Relaxed point defects in BeZnSn2As4 (I-4)

Each is one defect in a periodic cell, named by the atoms that it adds and removes. Nearby atoms may have rearranged, and its site needn't be the most stable one. Unless it was free, the lattice is the bulk crystal's, which may come from another functional.

Ti in place of one Sn atom (As24Be6Sn11TiZn6, charge -1, atomic moments summing to 0.8 μB), relaxed in r2SCAN:
48
Lattice="2.8652 -8.5957 -5.777 2.8652 8.5957 -5.777 8.5957 -2.8652 5.777" pbc="T T T"
Zn 5.754 -2.927 -8.68
Sn 8.582 -0.028 -8.666
Zn 5.73 2.851 -8.662
As 4.227 -4.105 -7.149
As 7.23 -1.674 -7.149
As 4.218 1.633 -7.145
Sn 5.754 -5.769 -5.785
Be 2.871 -2.875 -5.791
Be 8.615 -2.872 -5.779
Sn 11.452 -0.012 -5.767
Be 8.605 2.821 -5.809
Sn 5.761 0.008 -5.748
Sn 5.695 5.699 -5.746
As 4.071 -7.265 -4.396
As 7.372 -4.217 -4.391
As 13.124 -4.245 -4.386
As 4.082 -1.52 -4.394
As 9.795 -1.512 -4.378
As 7.339 1.575 -4.38
As 4.131 4.12 -4.365
Zn 8.607 -5.747 -2.909
Sn 5.726 -2.874 -2.884
Sn 11.472 -2.871 -2.893
Zn 2.915 0.027 -2.877
Zn 8.568 0.035 -2.903
Ti 5.742 2.845 -2.899
Sn 11.459 2.87 -2.882
Zn 8.543 5.67 -2.868
As 10.078 -10.277 -1.375
As 7.097 -6.964 -1.404
As 4.373 -4.521 -1.374
As 10.103 -4.518 -1.383
As 1.381 -1.206 -1.389
As 7.087 -1.223 -1.378
As 10.086 1.217 -1.389
As 4.462 1.276 -1.399
As 7.003 4.423 -1.393
Sn 8.594 -2.868 0.012
Be 5.698 -0.028 -0.004
Be 11.45 0.023 -0.024
Sn 8.574 2.872 -0.005
Be 11.459 5.704 -0.012
As 10.243 -7.082 1.383
As 6.939 -4.402 1.373
As 4.505 -1.381 1.395
As 10.249 -1.345 1.38
As 6.946 1.314 1.379
Sn 8.587 -0.022 2.9

Ti in place of one Sn atom (As24Be6Sn11TiZn6, charge -4, atomic moments summing to 1.5 μB), relaxed in r2SCAN:
48
Lattice="2.8652 -8.5957 -5.777 2.8652 8.5957 -5.777 8.5957 -2.8652 5.777" pbc="T T T"
Zn 5.773 -2.948 -8.71
Sn 8.584 -0.035 -8.669
Zn 5.729 2.858 -8.658
As 4.21 -4.057 -7.16
As 7.274 -1.736 -7.172
As 4.175 1.68 -7.158
Sn 5.773 -5.779 -5.805
Be 2.881 -2.861 -5.796
Be 8.627 -2.854 -5.786
Sn 5.788 0.031 -5.779
Sn 11.448 -0.004 -5.772
Sn 5.673 5.678 -5.728
As 4.046 -7.285 -4.378
As 7.417 -4.174 -4.388
As 13.189 -4.204 -4.377
As 4.07 -1.518 -4.404
As 9.753 -1.515 -4.365
As 7.371 1.638 -4.373
As 4.094 4.037 -4.335
Zn 8.617 -5.734 -2.921
Sn 5.728 -2.863 -2.894
Sn 11.482 -2.857 -2.917
Zn 2.917 0.023 -2.878
Zn 8.55 0.062 -2.921
Ti 5.76 2.835 -2.884
Sn 11.446 2.874 -2.881
Zn 8.557 5.689 -2.838
As 10.128 -10.285 -1.373
As 7.082 -6.923 -1.425
As 4.409 -4.543 -1.383
As 10.153 -4.541 -1.399
As 1.351 -1.172 -1.416
As 7.05 -1.168 -1.389
As 4.503 1.216 -1.418
As 10.079 1.208 -1.383
As 6.966 4.495 -1.419
Be 5.754 -5.766 -0.033
Sn 8.589 -2.864 -0.011
Be 0.019 -0.015 -0.017
Be 5.684 -0.041 0.004
Be 11.426 0.027 -0.028
Sn 8.554 2.917 -0.001
As 10.273 -7.047 1.385
As 6.907 -4.41 1.388
As 4.541 -1.37 1.408
As 10.277 -1.324 1.386
As 6.917 1.296 1.383
Sn 8.599 -0.005 2.894

Ti in place of one Sn atom (As24Be6Sn11TiZn6, charge -3, atomic moments summing to 0.9 μB), relaxed in r2SCAN:
48
Lattice="2.8652 -8.5957 -5.777 2.8652 8.5957 -5.777 8.5957 -2.8652 5.777" pbc="T T T"
Zn 5.764 -2.923 -8.675
Sn 8.567 -0.021 -8.659
Zn 5.708 2.862 -8.635
As 4.213 -4.068 -7.136
As 7.25 -1.689 -7.144
As 4.176 1.673 -7.123
Sn 5.755 -5.778 -5.764
Be 8.62 -2.843 -5.773
Sn 11.439 -0.003 -5.751
Be 8.606 2.826 -5.802
Sn 5.77 0.035 -5.73
Sn 5.658 5.693 -5.725
As 4.012 -7.281 -4.362
As 7.392 -4.174 -4.376
As 13.17 -4.201 -4.352
As 4.051 -1.524 -4.382
As 7.366 1.628 -4.352
As 9.757 -1.508 -4.35
As 4.085 4.078 -4.326
Zn 8.603 -5.732 -2.907
Sn 5.71 -2.868 -2.874
Sn 11.476 -2.845 -2.89
Zn 2.904 0.036 -2.861
Zn 8.55 0.057 -2.897
Ti 5.734 2.847 -2.88
Sn 11.435 2.885 -2.87
Zn 8.531 5.691 -2.838
As 10.091 -10.283 -1.366
As 7.078 -6.934 -1.405
As 4.382 -4.538 -1.363
As 10.112 -4.514 -1.376
As 1.335 -1.167 -1.396
As 7.059 -1.199 -1.37
As 4.478 1.242 -1.405
As 10.066 1.229 -1.374
As 6.964 4.479 -1.398
Be 11.458 -5.723 -0.005
Sn 8.584 -2.852 0.033
Be 5.674 -0.043 0.003
Be 11.415 0.049 -0.014
Sn 8.544 2.918 0.027
Be 11.447 5.718 -0.004
As 10.254 -7.046 1.401
As 6.9 -4.401 1.382
As 4.51 -1.366 1.411
As 10.253 -1.31 1.395
As 6.902 1.291 1.395
Sn 8.576 0.001 2.92

Fe in place of one Sn atom (As24Be6FeSn11Zn6, charge -2, atomic moments summing to 3.5 μB), loosely relaxed in r2SCAN:
48
Lattice="2.8652 -8.5957 -5.777 2.8652 8.5957 -5.777 8.5957 -2.8652 5.777" pbc="T T T"
Zn 5.765 -2.938 -8.715
Sn 8.588 -0.028 -8.675
Zn 5.733 2.857 -8.66
As 7.222 -1.662 -7.157
As 4.242 -4.103 -7.149
As 4.224 1.644 -7.134
Sn 5.787 -5.79 -5.817
Be 2.882 -2.867 -5.792
Be 8.629 -2.885 -5.824
Sn 11.46 -0.007 -5.773
Be 8.581 2.816 -5.781
Be 2.878 2.91 -5.769
Sn 5.797 0.043 -5.72
Sn 5.671 5.678 -5.712
As 4.082 -7.251 -4.4
As 7.378 -4.213 -4.405
As 13.12 -4.238 -4.4
As 4.092 -1.504 -4.399
As 9.805 -1.518 -4.392
As 7.3 1.635 -4.311
As 4.177 4.073 -4.298
Zn 8.605 -5.745 -2.915
Sn 5.727 -2.873 -2.892
Sn 11.485 -2.862 -2.893
Zn 8.572 0.057 -2.936
Fe 5.743 2.852 -2.898
Sn 11.454 2.879 -2.876
Zn 8.522 5.68 -2.854
Zn 2.936 0.034 -2.849
As 4.51 1.32 -1.473
As 6.954 4.401 -1.474
As 10.088 -10.262 -1.388
As 7.09 -6.959 -1.396
As 4.37 -4.512 -1.367
As 10.108 -4.512 -1.386
As 1.386 -1.211 -1.383
As 7.096 -1.219 -1.39
As 10.087 1.224 -1.376
Sn 8.597 -2.862 0.017
Be 5.69 -0.002 -0.043
Sn 8.542 2.914 -0.047
As 10.243 -7.071 1.386
As 6.932 -4.391 1.377
As 4.509 -1.371 1.373
As 10.258 -1.344 1.39
As 6.946 1.328 1.359
Sn 8.59 0.001 2.888
Be 8.6 -2.882 5.762

Fe in place of one Sn atom (As24Be6FeSn11Zn6, atomic moments summing to 3.6 μB), loosely relaxed in r2SCAN:
48
Lattice="2.8652 -8.5957 -5.777 2.8652 8.5957 -5.777 8.5957 -2.8652 5.777" pbc="T T T"
Zn 5.765 -2.932 -8.651
Sn 8.589 -0.009 -8.673
As 4.222 -4.108 -7.16
As 4.222 1.647 -7.172
As 7.234 -1.645 -7.147
Sn 5.757 -5.757 -5.8
Be 8.595 -2.896 -5.805
Be 2.869 2.863 -5.775
Be 2.876 8.569 -5.789
Sn 5.731 0.036 -5.741
Sn 5.739 5.69 -5.744
As 4.086 -7.256 -4.409
As 13.117 -4.26 -4.406
As 7.372 -4.221 -4.399
As 4.08 -1.508 -4.395
As 9.794 -1.512 -4.417
As 7.278 1.657 -4.33
As 4.205 4.06 -4.327
Zn 2.874 -5.732 -2.904
Zn 8.595 -5.74 -2.898
Sn 5.729 -2.862 -2.896
Sn 11.466 -2.875 -2.888
Zn 2.91 0.025 -2.858
Zn 8.573 0.043 -2.881
Fe 5.741 2.865 -2.878
Zn 8.559 5.695 -2.879
As 4.479 1.346 -1.481
As 7.006 4.384 -1.479
As 10.081 -10.273 -1.372
As 7.083 -6.959 -1.381
As 4.384 -4.521 -1.39
As 10.095 -4.512 -1.387
As 1.393 -1.229 -1.363
As 7.084 -1.213 -1.39
As 10.116 1.226 -1.383
Sn 8.604 -8.592 0.005
Be 5.732 -5.738 -0.009
Be 11.466 -5.726 -0.02
Sn 8.594 -2.858 0.005
Be 5.706 0.013 -0.036
Sn 8.565 2.856 -0.019
As 10.254 -7.071 1.381
As 6.951 -4.383 1.381
As 4.516 -1.353 1.384
As 10.246 -1.356 1.387
As 6.934 1.33 1.377
Sn 8.612 -5.715 2.886
Sn 8.579 -0.023 2.888

Fe in place of one Sn atom (As24Be6FeSn11Zn6, charge +2, atomic moments summing to 2.4 μB), loosely relaxed in r2SCAN:
48
Lattice="2.8652 -8.5957 -5.777 2.8652 8.5957 -5.777 8.5957 -2.8652 5.777" pbc="T T T"
Zn 5.742 -2.913 -8.657
Sn 8.582 -0.007 -8.657
As 4.234 -4.112 -7.16
As 7.218 -1.659 -7.157
As 4.225 1.657 -7.175
Sn 5.766 -5.751 -5.778
Be 8.554 -2.885 -5.795
Sn 5.728 0.035 -5.765
Sn 11.434 0.003 -5.752
Be 2.885 2.87 -5.787
Sn 5.745 5.703 -5.761
As 4.079 -7.258 -4.425
As 13.118 -4.257 -4.416
As 7.376 -4.214 -4.386
As 4.099 -1.513 -4.403
As 9.779 -1.532 -4.414
As 7.279 1.626 -4.334
As 4.22 4.104 -4.328
Zn 2.877 -5.742 -2.911
Zn 8.578 -5.726 -2.875
Sn 5.731 -2.86 -2.872
Sn 11.468 -2.876 -2.88
Zn 2.914 0.032 -2.917
Zn 8.584 0.036 -2.88
Fe 5.739 2.861 -2.903
Zn 8.533 5.685 -2.898
As 4.526 1.364 -1.463
As 6.979 4.351 -1.456
As 10.045 -10.29 -1.366
As 7.075 -6.953 -1.379
As 4.373 -4.517 -1.395
As 10.106 -4.534 -1.388
As 1.424 -1.185 -1.377
As 7.106 -1.209 -1.385
As 10.124 1.229 -1.387
Be 5.71 -5.713 -0.006
Be 11.464 -5.741 -0.011
Sn 8.615 -2.858 0.01
Be 5.747 -0.019 -0.014
Sn 8.571 2.832 -0.004
As 10.248 -7.079 1.369
As 6.964 -4.387 1.367
As 4.512 -1.351 1.374
As 10.261 -1.323 1.383
As 6.926 1.32 1.385
Sn 8.624 -5.707 2.902
Sn 8.565 -0.031 2.915
Be 8.603 -2.895 5.756

Fe in place of one Sn atom (As24Be6FeSn11Zn6, charge -4, atomic moments summing to 2.3 μB), loosely relaxed in r2SCAN:
48
Lattice="2.8652 -8.5957 -5.777 2.8652 8.5957 -5.777 8.5957 -2.8652 5.777" pbc="T T T"
Zn 5.761 -2.959 -8.742
Sn 8.581 -0.037 -8.667
Zn 5.731 2.857 -8.647
As 7.229 -1.703 -7.16
As 4.225 -4.075 -7.146
As 4.201 1.651 -7.132
Sn 5.807 -5.809 -5.852
Be 2.89 -2.862 -5.786
Be 8.633 -2.901 -5.846
Sn 11.453 -0.003 -5.766
Be 8.584 2.826 -5.764
Be 2.864 2.899 -5.754
Sn 5.826 0.062 -5.721
Sn 5.643 5.655 -5.698
As 4.075 -7.255 -4.386
As 7.4 -4.201 -4.405
As 13.142 -4.227 -4.412
As 4.096 -1.497 -4.406
As 9.778 -1.54 -4.392
As 7.314 1.679 -4.28
As 4.165 4.012 -4.262
Zn 8.562 0.059 -2.951
Zn 8.607 -5.742 -2.916
Sn 5.734 -2.867 -2.896
Sn 11.486 -2.869 -2.907
Fe 5.75 2.841 -2.902
Sn 11.439 2.883 -2.863
Zn 2.956 0.029 -2.835
Zn 8.521 5.693 -2.832
As 4.565 1.293 -1.502
As 6.917 4.413 -1.518
As 10.109 -10.256 -1.382
As 7.078 -6.94 -1.399
As 4.386 -4.517 -1.366
As 10.148 -4.543 -1.394
As 1.378 -1.191 -1.392
As 7.062 -1.178 -1.393
As 10.075 1.209 -1.36
Sn 8.514 2.937 -0.059
Sn 8.595 -2.859 -0.012
Be 0.016 -0.004 -0.013
Be 5.67 -0.007 -0.041
As 10.254 -7.053 1.397
As 6.918 -4.388 1.393
As 4.512 -1.371 1.375
As 10.281 -1.347 1.408
As 6.929 1.324 1.361
Sn 8.6 0.008 2.882

Fe in place of one Sn atom (As24Be6FeSn11Zn6, charge -3, atomic moments summing to 2.9 μB), loosely relaxed in r2SCAN:
48
Lattice="2.8652 -8.5957 -5.777 2.8652 8.5957 -5.777 8.5957 -2.8652 5.777" pbc="T T T"
Zn 5.773 -2.946 -8.729
Sn 8.584 -0.037 -8.678
Zn 5.729 2.851 -8.651
As 7.23 -1.674 -7.161
As 4.25 -4.1 -7.141
As 4.21 1.654 -7.124
Sn 5.808 -5.814 -5.828
Be 2.886 -2.864 -5.792
Be 8.641 -2.883 -5.844
Sn 11.457 -0.01 -5.77
Be 8.582 2.81 -5.769
Be 2.868 2.92 -5.76
Sn 5.823 0.065 -5.717
Sn 5.644 5.655 -5.7
As 4.072 -7.258 -4.395
As 7.385 -4.205 -4.412
As 13.135 -4.233 -4.396
As 4.099 -1.504 -4.407
As 9.793 -1.523 -4.394
As 7.306 1.669 -4.274
As 4.171 4.034 -4.265
Zn 8.604 -5.745 -2.919
Sn 5.724 -2.88 -2.893
Sn 11.495 -2.852 -2.903
Zn 8.571 0.065 -2.949
Fe 5.743 2.848 -2.897
Sn 11.446 2.879 -2.867
Zn 2.949 0.028 -2.839
Zn 8.516 5.69 -2.842
As 4.542 1.309 -1.503
As 6.926 4.414 -1.51
As 10.097 -10.262 -1.387
As 7.086 -6.959 -1.396
As 4.375 -4.523 -1.362
As 10.115 -4.51 -1.39
As 1.378 -1.203 -1.388
As 7.094 -1.22 -1.393
As 10.074 1.228 -1.366
Be 5.682 -0.012 -0.052
Sn 8.519 2.945 -0.057
Sn 8.598 -2.86 0.018
As 10.246 -7.065 1.39
As 6.928 -4.389 1.378
As 4.505 -1.374 1.364
As 10.261 -1.346 1.393
As 6.938 1.319 1.354
Sn 8.593 0.009 2.89
Be 8.599 -2.88 5.765

Fe in place of one Sn atom (As24Be6FeSn11Zn6, charge -1, atomic moments summing to 4.3 μB), relaxed in r2SCAN:
48
Lattice="2.8652 -8.5957 -5.777 2.8652 8.5957 -5.777 8.5957 -2.8652 5.777" pbc="T T T"
Zn 5.747 -2.911 -8.693
Sn 8.591 -0.014 -8.673
As 4.23 -4.102 -7.159
As 7.22 -1.645 -7.154
As 4.228 1.647 -7.15
Sn 5.777 -5.76 -5.815
Be 2.877 -2.869 -5.794
Be 8.613 -2.884 -5.82
Sn 11.463 -0.004 -5.774
Be 8.585 2.827 -5.773
Be 2.879 2.895 -5.764
Sn 5.76 0.035 -5.727
Sn 5.713 5.687 -5.725
As 4.093 -7.247 -4.413
As 7.382 -4.217 -4.401
As 13.101 -4.238 -4.409
As 4.086 -1.513 -4.392
As 9.801 -1.52 -4.405
As 7.301 1.612 -4.31
As 4.172 4.113 -4.303
Zn 2.874 -5.734 -2.896
Zn 8.601 -5.746 -2.903
Sn 5.731 -2.873 -2.891
Sn 11.47 -2.864 -2.891
Zn 2.914 0.018 -2.857
Zn 8.584 0.038 -2.919
Fe 5.737 2.859 -2.896
Zn 8.542 5.691 -2.873
As 4.489 1.316 -1.474
As 6.98 4.407 -1.472
As 10.083 -10.266 -1.384
As 7.086 -6.958 -1.384
As 4.378 -4.519 -1.373
As 10.105 -4.515 -1.385
As 1.39 -1.226 -1.366
As 7.101 -1.224 -1.39
As 10.104 1.22 -1.379
Sn 8.599 -2.867 0.013
Be 5.708 -0.002 -0.046
Sn 8.552 2.879 -0.04
As 10.245 -7.074 1.384
As 6.943 -4.39 1.383
As 4.514 -1.355 1.375
As 10.253 -1.351 1.392
As 6.941 1.329 1.367
Sn 8.601 -5.719 2.896
Sn 8.585 -0.011 2.887
Be 8.6 -2.882 5.762

Fe in place of one Sn atom (As24Be6FeSn11Zn6, charge +1, atomic moments summing to 3 μB), loosely relaxed in r2SCAN:
48
Lattice="2.8652 -8.5957 -5.777 2.8652 8.5957 -5.777 8.5957 -2.8652 5.777" pbc="T T T"
Zn 5.738 -2.922 -8.655
Sn 8.579 -0.009 -8.675
As 4.216 -4.117 -7.157
As 7.215 -1.645 -7.157
As 4.227 1.656 -7.176
Sn 5.751 -5.736 -5.776
Be 2.874 -2.859 -5.788
Be 8.553 -2.884 -5.789
Sn 5.724 0.034 -5.752
Sn 11.443 0.015 -5.764
Be 2.877 2.865 -5.774
Sn 5.753 5.719 -5.76
As 4.078 -7.257 -4.415
As 13.108 -4.251 -4.415
As 7.368 -4.214 -4.379
As 4.096 -1.498 -4.382
As 9.776 -1.513 -4.419
As 7.261 1.662 -4.32
As 4.241 4.088 -4.318
Zn 2.879 -5.723 -2.904
Zn 8.588 -5.73 -2.877
Sn 11.457 -2.865 -2.882
Sn 5.739 -2.845 -2.876
Zn 2.923 0.049 -2.887
Zn 8.578 0.049 -2.869
Fe 5.739 2.865 -2.893
Zn 8.535 5.671 -2.899
As 6.95 4.344 -1.452
As 10.036 -10.288 -1.355
As 7.062 -6.954 -1.38
As 4.383 -4.511 -1.388
As 10.105 -4.512 -1.379
As 1.412 -1.194 -1.364
As 7.109 -1.212 -1.367
As 10.137 1.247 -1.389
As 4.553 1.396 -1.447
Be 5.722 -5.725 -0.011
Sn 8.615 -2.862 0.016
Be 5.745 0.005 -0.007
Sn 8.567 2.826 0.005
Be 11.46 5.706 -0.018
As 10.257 -7.073 1.377
As 6.953 -4.381 1.385
As 4.517 -1.347 1.391
As 10.252 -1.334 1.399
As 6.928 1.33 1.409
Sn 8.632 -5.695 2.873
Sn 8.564 -0.043 2.905
